Relaxed structures: amorphous Ni65Ta30B5

A learned potential made each cell by melting and quenching, and DFT then relaxed it at 0 K.

A cell of the glass, with its volume free (B5Ni63Ta29), relaxed in r2SCAN:
97
Lattice="10.6649 0 0 0 10.6649 0 0 0 10.6649" pbc="T T T"
Ni 6.462 4.457 0.055
Ni 5.605 10.028 0.089
Ta 3.817 3.103 0.151
Ni 9.52 8.365 0.203
Ni 9.615 0.252 0.294
Ni 10.319 5.979 0.504
B 8.419 4.666 0.589
Ni 7.977 6.551 1.077
Ta 3.658 8.567 1.07
Ni 1.044 1.758 1.192
Ta 1.051 9.807 1.181
Ta 1.371 4.384 1.293
Ni 1.584 7.231 1.367
Ni 7.357 8.796 1.432
Ni 7.57 0.456 1.493
Ni 5.475 1.64 1.515
Ni 3.355 0.574 1.609
Ni 7.676 2.942 1.629
Ta 4.131 5.509 1.645
Ni 9.613 4.476 2.235
Ni 9.969 7.334 2.395
Ni 3.036 2.877 2.517
Ni 9.466 9.679 2.493
Ni 5.496 10.105 2.502
Ta 9.493 1.594 2.733
Ta 7.04 5.069 2.76
Ni 5.288 3.416 2.881
Ta 5.567 7.686 3.122
Ni 0.957 5.856 3.232
B 2.711 4.712 3.396
Ni 3.11 7.083 3.398
Ni 7.887 7.343 3.381
Ni 3.259 9.58 3.443
Ta 1.598 0.919 3.468
Ni 6.975 1.774 3.616
Ni 0.895 3.418 3.579
Ta 1.009 8.46 3.755
Ta 7.545 10.098 4.11
Ta 4.414 1.144 4.206
Ni 4.67 5.366 4.195
Ni 8.731 3.6 4.311
Ni 10.12 0.05 4.703
B 10.597 2.112 4.749
Ta 9.684 5.924 4.789
Ni 9.386 8.433 4.755
Ni 3.203 3.4 4.89
Ni 5.169 9.484 4.895
Ni 7.111 5.754 5.228
Ta 6.187 3.439 5.27
Ta 2.124 5.879 5.427
Ni 1.781 10.274 5.459
Ni 7.126 8.128 5.585
Ni 2.902 8.334 5.599
Ni 0.277 3.755 5.815
Ni 6.303 0.816 5.916
Ta 4.925 7.158 6.04
Ta 8.747 1.735 6.091
Ta 1.921 1.821 6.434
Ni 4.39 4.747 6.49
Ta 0.288 8.412 6.649
Ni 3.941 10.61 6.607
Ni 4.483 2.273 6.684
Ni 8.675 4.356 6.692
Ni 8.542 9.822 6.724
Ni 8.752 7.106 6.937
Ni 10.657 0.339 7.045
Ni 0.198 5.779 7.056
Ni 6.1 9.518 7.164
Ni 6.906 2.45 7.626
Ni 2.307 7.17 7.653
Ta 2.315 4.174 7.779
Ta 6.576 5.115 7.768
Ni 2.085 9.82 7.844
Ni 10.477 2.773 7.948
Ni 6.631 7.524 8.193
Ni 4.438 6.231 8.373
Ni 5.374 0.648 8.53
Ni 8.825 1.091 8.695
Ni 3.222 1.698 8.653
Ni 4.903 3.624 8.672
Ta 4.243 8.73 8.658
Ni 10.081 9.471 8.821
Ni 0.161 7.192 8.947
Ni 8.339 3.822 9.045
Ni 0.067 4.791 9.185
Ta 0.877 0.794 9.308
Ta 8.614 6.354 9.338
Ta 7.67 9.571 9.44
Ni 1.547 3.11 9.836
Ta 2.476 6.062 9.927
Ni 1.764 8.547 9.85
Ni 3.133 10.479 10.037
Ta 6.829 1.893 10.108
B 4.72 5.163 10.076
B 4.616 1.014 10.405
Ta 9.78 2.802 10.615
Ta 5.84 7.166 10.569

A cell of the glass, with its volume free (B5Ni67Ta31), relaxed in r2SCAN:
103
Lattice="10.8932 0 0 0 10.8932 0 0 0 10.8932" pbc="T T T"
Ni 3.681 9.464 0.021
Ta 1.884 5.357 0.421
Ni 6.264 1.388 0.562
Ni 3.355 7.286 0.628
Ni 7.511 7.582 0.616
Ni 5.98 5.614 0.668
B 7.857 5.134 0.869
Ta 9.988 6.008 0.904
Ta 4.433 3.35 0.966
Ni 10.601 1.237 1.115
Ni 8.28 9.936 1.069
Ta 5.821 9.8 1.295
Ni 3.801 0.672 1.454
Ni 0.28 3.566 1.478
Ni 10.163 8.492 1.574
Ta 1.407 10.107 1.623
Ni 8.359 1.44 1.855
Ni 6.764 3.575 1.943
Ni 1.319 7.269 2.087
Ni 5.632 7.361 2.151
Ni 2.496 3.623 2.402
Ni 9.029 4.024 2.378
Ni 3.643 5.805 2.478
Ni 1.657 1.494 2.555
B 5.726 5.309 2.65
Ni 7.681 5.984 2.688
Ta 3.509 8.494 2.78
Ni 9.807 10.467 2.89
Ta 5.732 1.422 3.073
Ta 7.979 8.365 3.098
B 3.488 2.014 3.191
Ta 0.857 5.167 3.352
Ni 7.471 10.658 3.425
Ni 4.753 3.855 3.456
Ni 10.125 7.096 3.507
Ta 10.323 2.274 3.579
Ni 5.606 9.12 3.802
Ni 3.351 0.012 4.033
Ni 7.96 2.18 3.976
Ta 1.157 8.708 4.244
Ni 0.611 0.159 4.296
Ta 7.126 4.363 4.539
Ni 9.518 4.967 4.527
Ni 2.569 6.744 4.467
Ta 5.265 6.583 4.642
Ni 2.934 4.363 4.802
Ni 4.401 2.232 5.081
Ni 8.325 6.914 5.118
Ta 1.959 2.03 5.158
Ni 5.672 10.882 5.188
Ni 0.434 3.888 5.466
Ni 8.203 0.285 5.576
Ta 9.765 9.14 5.551
Ni 0.151 6.455 5.728
Ni 6.625 2.211 5.902
Ta 3.856 8.732 5.857
Ni 9.124 2.963 5.995
Ni 5.166 4.383 6.027
Ta 6.924 8.816 6.13
Ni 1.798 10.35 6.212
Ta 10.564 0.911 6.596
Ta 3.99 0.546 6.813
Ta 2.911 5.879 6.794
Ni 1.52 7.989 6.772
Ni 6.95 6.089 6.865
Ni 9.321 5.233 6.964
B 8.105 1.528 7.118
Ni 3.156 3.312 7.062
Ni 6.458 0.296 7.422
Ni 9.304 7.617 7.422
Ni 4.992 7.152 7.458
Ta 7.29 3.768 7.723
Ta 0.687 3.324 7.783
Ni 5.181 2.442 7.9
Ni 1.993 1.182 8.058
Ni 5.238 9.387 8.111
Ta 8.701 10.385 8.175
Ni 5.04 4.927 8.281
Ni 2.966 9.661 8.324
Ni 9.31 2.33 8.42
Ta 0.511 9.581 8.389
Ni 7.211 8.085 8.524
Ta 0.208 6.299 8.643
B 9.488 4.317 8.742
Ni 2.221 4.821 8.916
Ni 2.826 7.305 8.964
Ni 7.088 1.646 9.176
Ni 0.035 1.152 9.445
Ni 3.665 3.042 9.499
Ta 7.917 5.82 9.5
Ta 4.583 0.677 9.723
Ni 6.783 10.039 9.937
Ta 5.293 7.625 10.019
Ta 9.335 8.248 10.007
Ni 6.212 3.686 10.136
Ni 0.045 4.016 10.074
Ni 1.976 10.76 10.19
Ni 4.091 5.35 10.284
Ni 8.764 0.694 10.441
Ni 0.977 7.92 10.595
Ta 1.813 2.206 10.831
Ta 8.65 3.154 10.815
Ni 10.599 10.128 10.77

A cell of the glass, with its volume free (B5Ni63Ta29), relaxed in r2SCAN:
97
Lattice="10.6693 0 0 0 10.6693 0 0 0 10.6693" pbc="T T T"
Ni 1.054 2.9 0.005
Ni 9.012 8.044 0.106
Ni 3.405 2.477 0.326
Ta 2.755 8.9 0.285
Ni 0.698 5.23 0.372
Ni 10.065 1.145 0.508
Ni 0.249 9.537 0.483
Ni 7.433 3.965 0.643
Ni 9.104 5.745 0.597
Ni 6.596 9.301 0.638
Ni 2.816 6.551 0.843
Ta 4.603 0.319 1.112
Ta 6.554 6.424 1.193
Ta 7.467 1.263 1.342
Ta 9.817 3.405 1.646
Ta 1.656 0.663 1.805
Ta 2.342 4.241 1.821
Ta 0.474 7.411 1.876
Ta 5.292 3.433 1.951
B 8.693 7.208 1.97
Ni 4.704 8.36 2.048
Ta 8.814 9.606 2.12
Ni 4.443 5.711 2.294
Ni 3.441 2.086 2.912
Ni 8.419 5.404 2.939
Ni 2.43 8.602 2.93
Ni 6.298 10.17 2.882
Ni 10.1 1.237 2.979
Ni 7.628 3.097 2.984
Ni 7.026 7.974 2.963
Ni 0.197 5.352 3.079
Ni 1.208 2.872 3.401
Ni 0.14 9.488 3.492
Ni 3.848 10.426 3.473
Ni 2.546 6.19 3.598
Ni 6.264 4.888 3.7
Ni 7.987 0.873 3.846
Ni 9.352 7.529 3.809
Ta 5.582 1.525 4.122
Ni 9.799 3.448 4.234
Ni 4.817 6.749 4.376
Ta 1.661 0.411 4.462
Ta 3.51 3.89 4.699
Ta 5.308 9.106 4.921
Ni 8.526 9.507 4.91
Ni 7.206 7.052 5.006
Ta 0.97 7.534 4.965
Ni 1.14 4.953 5.214
Ta 9.285 5.647 5.423
Ta 7.761 3.064 5.458
Ta 9.778 1.07 5.667
Ni 3.623 1.174 5.685
Ni 1.28 2.596 5.679
Ni 2.897 9.29 5.848
Ni 7.025 0.511 5.989
Ta 5.874 4.967 6.033
Ni 0.284 9.585 6.16
Ta 3.304 6.407 6.412
B 5.679 7.235 6.368
Ni 9.302 7.872 6.621
Ni 5.598 2.288 6.656
Ni 10.209 3.571 6.736
B 2.851 2.625 6.772
B 2.147 4.311 6.847
Ni 6.963 8.911 6.752
Ni 4.908 10.49 7.125
Ni 1.552 0.748 7.17
B 1.774 8.167 7.185
Ni 7.362 6.627 7.317
Ni 4.082 3.986 7.458
Ni 8.283 4.611 7.498
Ni 8.81 10.244 7.483
Ni 8.305 2.104 7.582
Ta 0.639 6.071 7.602
Ni 4.689 8.291 7.652
Ni 1.427 2.978 8.24
Ni 5.054 6.015 8.31
Ni 2.745 9.679 8.282
Ta 3.982 1.631 8.603
Ta 10.63 9.056 8.63
Ta 6.723 0.509 8.661
Ni 10.23 1.268 8.656
Ta 6.381 3.637 8.681
Ni 2.793 7.326 8.835
Ni 9.281 6.613 8.871
Ta 7.035 8.24 9.139
Ta 9.781 3.983 9.339
Ta 2.608 4.896 9.378
Ni 4.768 9.806 9.54
Ni 7.215 5.741 9.62
Ta 1.693 0.676 9.788
Ni 8.276 2.146 9.928
Ni 8.621 10.284 10.031
Ni 0.782 7.318 10.107
Ni 4.887 7.439 10.276
Ni 5.737 2.226 10.476
Ni 4.854 4.746 10.535

A cell of the glass, with its volume free (B5Ni67Ta31), relaxed in r2SCAN:
103
Lattice="10.8917 0 0 0 10.8917 0 0 0 10.8917" pbc="T T T"
Ni 6.441 3.02 0.16
Ta 10.786 4.637 0.203
Ni 8.156 10.121 0.158
Ta 1.994 7.26 0.273
Ni 10.343 0.059 0.623
Ta 8.742 2.114 0.604
Ni 8.259 4.727 0.614
Ni 4.463 6.658 0.709
Ta 6.117 0.428 0.886
Ni 2.351 4.764 0.935
Ni 1.217 2.481 1.071
Ni 1.575 9.586 1.22
Ni 3.257 0.382 1.253
Ni 10.733 7.935 1.301
Ni 5.144 4.485 1.548
Ni 6.907 6.818 1.472
B 1.075 0.521 1.604
B 5.138 2.439 1.662
Ta 3.927 8.969 2.125
Ni 3.275 2.775 2.189
Ni 8.642 8.684 2.192
Ni 8.341 0.202 2.328
B 3.059 6.721 2.327
Ta 9.384 6.05 2.402
Ni 6.955 2.278 2.532
Ni 1.002 6.068 2.474
Ni 6.365 9.243 2.526
Ni 10.52 1.487 2.561
Ni 9.158 3.524 2.62
Ni 4.874 0.554 3.042
Ni 7.183 4.832 2.99
Ni 3.146 4.927 3.193
Ni 1.596 8.158 3.167
Ta 10.653 9.876 3.194
Ta 0.641 3.792 3.329
Ta 5.255 6.415 3.323
Ta 2.251 0.957 3.491
Ta 4.987 3.19 3.993
Ta 7.687 7.434 4.234
B 7.3 3.261 4.302
Ni 3.087 9.673 4.347
Ta 8.862 1.638 4.4
Ni 10.481 6.456 4.543
Ni 3.305 7.169 4.487
Ni 8.098 10.05 4.467
Ni 6.44 1.141 4.821
Ni 2.57 3.087 4.917
Ta 5.565 9.634 4.927
Ni 0.355 1.706 4.972
Ni 1.671 5.516 5.052
Ta 9.031 4.51 5.224
Ni 4.048 0.842 5.325
Ni 6.522 4.93 5.286
Ni 4.091 5.079 5.417
Ni 9.674 8.387 5.484
Ta 1.252 8.424 5.746
Ni 1.734 0.002 5.878
Ni 0.322 3.786 6.007
Ta 10.094 10.667 6.195
Ta 5.651 6.982 6.337
Ni 3.721 8.61 6.381
Ni 4.577 2.904 6.492
Ni 8.461 6.575 6.54
Ni 7.462 8.854 6.491
B 2.852 1.778 6.553
Ta 7.069 2.748 6.659
Ni 7.821 0.331 6.865
Ni 9.467 2.349 6.937
Ni 2.795 6.517 6.953
Ta 0.175 6.125 7.177
Ta 2.481 4.099 7.295
Ni 5.501 0.796 7.386
Ni 7.191 4.964 7.628
Ta 0.877 1.78 7.704
Ni 4.817 5.064 7.754
Ta 3.262 10.472 7.793
Ni 5.477 9.202 7.914
Ta 9.576 8.41 8.034
Ni 0.748 10.103 8.018
Ni 3.545 1.948 8.53
Ni 10.782 4.128 8.517
Ni 7.074 7.388 8.488
Ni 1.648 7.998 8.477
Ni 5.76 3.065 8.788
Ni 7.551 9.693 8.834
Ta 4.081 7.296 8.881
Ta 9.482 0.375 9.029
Ni 8.913 5.708 8.993
Ni 8.389 3.314 9.211
Ni 1.864 5.606 9.259
Ni 7.107 1.157 9.437
Ni 4.923 0.081 9.63
Ni 10.812 6.824 9.746
Ni 1.883 3.235 9.777
Ni 10.643 2.243 10.025
Ta 3.988 4.43 10.048
Ta 6.497 5.583 10.054
Ni 0.134 9.186 10.094
Ta 1.771 0.558 10.184
Ni 3.354 9.229 10.36
Ta 5.944 8.629 10.6
Ta 8.699 7.622 10.728
Ni 4.132 2.09 10.823

A cell of the glass, with its volume free (B5Ni63Ta29), relaxed in r2SCAN:
97
Lattice="10.6721 0 0 0 10.6721 0 0 0 10.6721" pbc="T T T"
Ni 6.741 0.98 0.091
Ni 8.646 2.433 0.06
Ni 10.427 3.944 0.209
Ta 8.795 10.051 0.26
Ni 5.614 5.646 0.496
Ni 0.564 9.796 0.461
Ta 0.326 1.538 0.737
Ni 1.122 7.59 0.729
Ni 3.177 1.851 1.006
Ni 6.318 9.449 0.996
Ni 6.507 3.171 1.296
Ta 3.045 6.141 1.351
Ta 7.538 7.258 1.384
Ni 4.202 3.941 1.48
Ni 3.884 8.569 1.599
Ni 2.455 10.438 1.647
Ta 10.346 5.854 1.675
Ni 1.803 3.733 2.047
Ni 9.811 8.427 1.977
Ta 5.182 0.852 2.27
Ta 8.176 1.575 2.405
Ni 8.223 4.434 2.394
Ni 10.27 3.02 2.64
Ni 0.058 10.627 2.703
Ni 7.994 9.78 2.774
Ta 1.499 8.41 2.946
Ta 5.783 5.402 3.055
Ta 5.797 8.433 3.22
Ta 2.183 1.569 3.349
Ni 1.687 5.709 3.427
Ni 8.571 7.138 3.604
Ni 6.18 2.847 3.688
Ni 3.562 3.977 3.747
Ni 3.66 7.131 3.673
Ni 3.699 9.759 3.697
Ni 9.916 5.179 3.941
Ni 8.728 2.841 4.462
Ni 6.986 0.64 4.555
Ni 4.337 1.294 4.594
Ni 10.598 1.34 4.643
Ta 9.651 9.355 4.649
Ni 7.713 5.022 4.717
Ta 0.917 3.727 4.826
B 7.202 6.856 4.969
Ni 7.331 8.831 5.079
Ta 1.721 9.996 5.185
Ni 5.515 4.4 5.414
Ta 0.696 6.744 5.443
Ni 5.372 7.109 5.415
Ta 3.325 5.589 5.731
Ta 5.149 9.877 5.801
B 8.48 1.336 5.851
Ni 3.276 3.088 5.952
Ni 3.245 8.172 6.023
Ni 8.893 7.216 6.142
Ni 9.723 4.935 6.307
Ta 5.72 2.166 6.538
Ni 7.747 3.341 6.464
Ni 9.912 0.159 6.677
Ta 1.432 1.527 6.744
Ni 9.949 2.6 6.678
Ni 0.213 8.652 6.837
Ni 7.405 10.556 6.835
Ni 3.688 0.704 7.017
Ta 7.085 5.604 7.198
Ni 6.523 8.268 7.274
Ta 1.334 4.44 7.579
Ni 4.748 4.35 7.666
Ni 2.003 9.722 7.738
Ni 4.838 6.779 7.795
Ni 10.513 6.532 7.952
Ta 2.389 7.218 8.127
Ta 8.784 8.775 8.144
Ni 4.311 9.272 8.184
Ni 3.18 2.712 8.287
Ta 8.425 1.374 8.489
Ni 9.245 4.089 8.476
Ni 5.61 0.816 8.552
Ni 6.857 3.391 8.715
B 8.751 6.196 8.741
Ni 0.329 2.391 8.925
Ni 10.611 0.005 8.958
B 5.691 5.342 9.158
Ni 0.498 8.433 9.254
Ni 6.742 9.611 9.325
Ni 7.05 7.058 9.416
Ta 2.458 0.65 9.51
Ni 3.7 5.456 9.56
B 10.023 5.531 9.736
Ni 1.276 5.836 9.898
Ta 4.984 2.738 10.068
Ta 4.875 7.853 10.136
Ni 2.684 8.915 10.141
Ta 2.157 3.63 10.336
Ni 9.351 7.393 10.362
Ta 7.909 4.885 10.521
Ni 4.511 10.589 10.641

A cell of the glass, with its volume free (B5Ni67Ta31), relaxed in r2SCAN:
103
Lattice="10.905 0 0 0 10.905 0 0 0 10.905" pbc="T T T"
Ni 1.145 1.971 0.2
Ni 4.55 3.178 0.302
Ni 6.858 3.928 0.379
Ni 4.723 7.734 0.558
Ni 2.262 8.647 0.604
Ta 7.488 8.803 0.604
Ni 6.875 6.387 0.685
Ta 3.259 1.071 0.812
Ni 8.854 2.407 0.758
Ta 9.147 4.917 0.901
Ni 9.604 7.318 1.139
Ni 5.371 10.401 1.054
Ta 2.284 4.176 1.205
Ni 9.795 9.676 1.183
Ni 7.867 0.224 1.396
Ni 10.476 0.936 1.548
Ni 10.893 3.465 1.647
Ta 4.978 5.269 1.826
Ni 2.776 6.661 1.811
Ta 6.071 1.963 1.954
Ni 1.64 10.479 2.078
Ni 0.566 5.826 2.329
Ni 6.044 7.98 2.481
Ta 3.703 8.949 2.565
Ni 3.935 2.945 2.659
Ni 7.666 3.653 2.689
Ni 1.591 1.835 2.813
B 9.801 6.823 3.003
Ta 0.567 8.414 2.952
Ni 8.611 8.559 3.049
Ni 3.903 0.403 3.086
Ta 7.522 6.129 3.186
Ni 9.131 10.899 3.321
B 0.283 0.331 3.383
Ni 9.677 4.887 3.535
Ta 6.443 10.276 3.461
Ta 9.748 2.381 3.604
Ni 3.131 5.077 3.689
Ni 0.936 3.936 3.966
Ni 7.394 1.597 4.145
Ta 5.646 4.011 4.412
Ni 2.633 7.777 4.527
Ni 5.025 1.592 4.649
Ta 4.923 6.851 4.581
Ni 7.015 8.196 4.74
Ta 2.831 2.616 4.813
Ni 0.889 6.188 4.836
Ta 2.182 10.466 4.803
Ni 10.614 10.015 4.893
Ni 8.094 3.718 5.027
Ni 0.478 1.541 5.198
Ta 9.685 7.423 5.203
Ni 4.479 9.445 5.244
Ni 8.397 9.952 5.385
Ni 7.225 5.918 5.635
Ni 6.302 0.17 5.92
Ni 9.847 4.997 5.904
Ni 3.1 5.727 5.982
Ni 1.016 8.486 6.188
Ni 6.282 2.714 6.423
Ta 8.492 1.371 6.459
Ta 1.221 4.159 6.596
B 8.022 8.291 6.602
Ni 6.095 7.863 6.823
Ni 3.836 3.633 6.89
Ni 1.93 1.8 7.111
Ta 4.344 1.147 7.172
Ta 3.453 7.825 7.224
Ni 2.715 10.17 7.203
Ni 10.337 2.627 7.314
Ni 7.908 4.263 7.29
Ta 5.408 5.566 7.35
Ni 8.656 6.547 7.44
Ta 0.257 10.829 7.365
Ni 9.783 8.816 7.488
Ni 7.576 9.945 7.577
Ni 5.149 9.785 7.731
B 9.995 4.618 7.823
Ta 0.483 6.621 7.791
Ni 6.797 1.128 8.22
Ni 2.681 5.358 8.393
Ni 1.376 8.785 8.733
Ta 5.792 3.291 8.928
Ni 7.644 8.081 8.957
Ni 5.363 7.544 9.11
Ni 2.263 0.595 9.191
Ta 2.973 3.039 9.223
Ni 10.638 1.405 9.325
Ta 8.566 3.148 9.311
Ni 7.207 5.505 9.369
Ni 9.639 5.795 9.45
Ta 8.745 10.856 9.613
Ni 4.707 0.989 9.731
Ta 0.4 3.911 9.704
Ni 6.364 10.073 9.732
Ni 3.045 7.141 9.821
Ni 9.972 8.306 9.834
Ta 3.788 9.524 9.775
Ni 4.732 5.392 10.122
B 8.414 6.954 10.387
Ni 6.856 1.514 10.549
Ta 0.655 10.268 10.579
Ta 0.884 6.605 10.828
